Relaxed structures: monolayer BiOCl on Sc(10-10)

The learned potential PET-MAD placed the sheet on the contact. DFT then relaxed the sheet and the contact's outer planes.

The sheet on a slab of the contact (Bi14Cl14O14Sc36), relaxed in r2SCAN+rVV10:
78
Lattice="3.8515 7.7029 0 -11.5544 3.8515 0 0 0 28.7196" pbc="T T F"
Sc -2.889 0.963 7.017
Sc -8.666 2.889 7.017
Sc -3.531 4.172 7.017
Sc 1.605 5.456 7.017
Sc -9.308 6.098 7.017
Sc -4.172 7.382 7.017
Sc 0 0 8.03
Sc -5.777 1.926 8.03
Sc -0.642 3.21 8.03
Sc -6.419 5.135 8.03
Sc -1.284 6.419 8.03
Sc -7.061 8.345 8.03
Sc -3.21 2.568 9.748
Sc 1.926 3.851 9.748
Sc -8.987 4.493 9.748
Sc -3.851 5.777 9.748
Sc 1.284 7.061 9.748
Sc -4.493 8.987 9.748
Sc -0.321 1.605 10.862
Sc -6.098 3.53 10.862
Sc -0.963 4.814 10.862
Sc -6.74 6.74 10.862
Sc -1.605 8.024 10.862
Sc -7.382 9.95 10.862
Sc -9.305 6.111 12.474
Sc -4.179 7.262 12.481
Sc 0.937 8.662 12.51
Sc -4.818 10.562 12.477
Sc 1.607 5.54 12.628
Sc -3.615 4.175 12.823
Sc -0.621 3.241 13.504
Sc -11.461 3.895 13.594
Sc -6.514 5.096 13.642
Sc -1.379 6.408 13.611
Sc -2.053 9.538 13.646
Sc -7.032 8.425 13.805
Cl 1.634 3.718 14.446
Cl -8.992 4.464 14.53
Cl -4.511 8.883 14.469
Cl -1.927 1.484 14.787
Cl -5.069 3.712 15.249
Cl -1.749 4.592 15.381
Cl -1.488 7.952 15.685
Bi -8.388 10.163 15.983
Bi -8.001 7.292 16.887
Bi -3.552 2.004 17.79
Bi 0.441 5.826 17.799
Bi -3.596 5.926 17.773
Bi -3.646 9.888 17.815
Bi 0.327 1.871 17.906
O -5.483 2.071 18.818
O -3.552 3.952 18.798
O -3.554 7.898 18.798
O -1.686 1.992 18.937
O 0.218 3.858 18.941
O -5.362 5.933 18.934
O -1.712 5.896 18.901
O 0.262 7.801 18.85
O -5.449 9.771 18.919
O -7.431 3.926 19.012
O -7.499 7.769 18.964
O -11.342 3.971 19.128
O -9.474 5.782 19.096
O 2.003 5.81 19.191
Bi -5.638 7.861 20.067
Bi -9.376 3.894 20.237
Bi -5.602 4.098 20.186
Bi -9.292 7.71 20.246
Bi -1.688 7.814 20.241
Bi -1.657 3.941 20.278
Bi 2.262 7.685 20.326
Cl -3.636 2.051 21.499
Cl -3.508 5.944 21.563
Cl -3.444 9.666 21.607
Cl 0.072 2.103 21.732
Cl -7.338 5.832 21.652
Cl 0.035 5.888 21.655
Cl -7.526 9.704 21.693

The sheet on a slab of the contact (Bi14Cl14O14Sc48), relaxed in r2SCAN+rVV10:
90
Lattice="3.8515 7.7029 0 -11.5544 3.8515 0 0 0 31.5955" pbc="T T F"
Sc -3.21 2.568 7.034
Sc 1.926 3.851 7.034
Sc -8.987 4.493 7.034
Sc -3.851 5.777 7.034
Sc 1.284 7.061 7.034
Sc -4.493 8.987 7.034
Sc -0.321 1.605 8.045
Sc -6.098 3.53 8.045
Sc -0.963 4.814 8.045
Sc -6.74 6.74 8.045
Sc -1.605 8.024 8.045
Sc -7.382 9.95 8.045
Sc -2.889 0.963 9.761
Sc -8.666 2.889 9.761
Sc -3.531 4.172 9.761
Sc 1.605 5.456 9.761
Sc -9.308 6.098 9.761
Sc -4.172 7.382 9.761
Sc 0 0 10.815
Sc -5.777 1.926 10.815
Sc -0.642 3.21 10.815
Sc -6.419 5.135 10.815
Sc -1.284 6.419 10.815
Sc -7.061 8.345 10.815
Sc -3.21 2.568 12.692
Sc 1.926 3.851 12.692
Sc -8.987 4.493 12.692
Sc -3.851 5.777 12.692
Sc 1.284 7.061 12.692
Sc -4.493 8.987 12.692
Sc -0.321 1.605 13.744
Sc -6.098 3.53 13.744
Sc -0.963 4.814 13.744
Sc -6.74 6.74 13.744
Sc -1.605 8.024 13.744
Sc -7.382 9.95 13.744
Sc -2.895 0.975 15.362
Sc -8.652 2.91 15.427
Sc -3.532 4.253 15.355
Sc 1.617 5.42 15.389
Sc -9.324 6.056 15.562
Sc -4.081 7.359 15.644
Sc -7.017 8.323 16.348
Sc -5.674 1.994 16.509
Sc -6.332 5.136 16.471
Sc -1.182 6.439 16.536
Sc 3.746 7.67 16.486
Sc -0.744 3.13 16.672
Cl -3.238 2.648 17.358
Cl 1.285 7.083 17.423
Cl -9.195 7.882 17.407
Cl -5.874 10.146 17.715
Cl -5.804 6.977 18.162
Cl -2.552 7.827 18.162
Cl -6.258 3.611 18.548
Bi 0.622 1.479 18.854
Bi 0.213 4.343 19.731
Bi -4.129 5.605 20.624
Bi -8.167 5.709 20.637
Bi -4.177 9.523 20.632
Bi -4.083 1.648 20.671
Bi -8.07 9.675 20.752
O -4.182 7.581 21.646
O -4.179 3.638 21.657
O -8.001 3.735 21.682
O -6.022 5.639 21.743
O -2.25 9.466 21.669
O -2.284 1.765 21.781
O -0.245 3.78 21.804
O -2.37 5.604 21.793
O -7.96 7.681 21.765
O -6.052 9.544 21.77
O -0.302 7.61 21.868
O -9.734 5.727 22.023
O 1.741 5.76 21.953
O 3.605 7.571 21.976
Bi -2.093 3.677 22.924
Bi -2.133 7.441 23.04
Bi -6.046 3.723 23.087
Bi 1.552 3.825 23.082
Bi -6.082 7.597 23.116
Bi 1.643 7.644 23.097
Bi -9.992 3.853 23.162
Cl -4.109 9.482 24.339
Cl -4.241 5.596 24.41
Cl -0.202 1.835 24.536
Cl -4.301 1.874 24.46
Cl -7.779 5.652 24.492
Cl -0.398 5.706 24.506
Cl -7.809 9.43 24.571
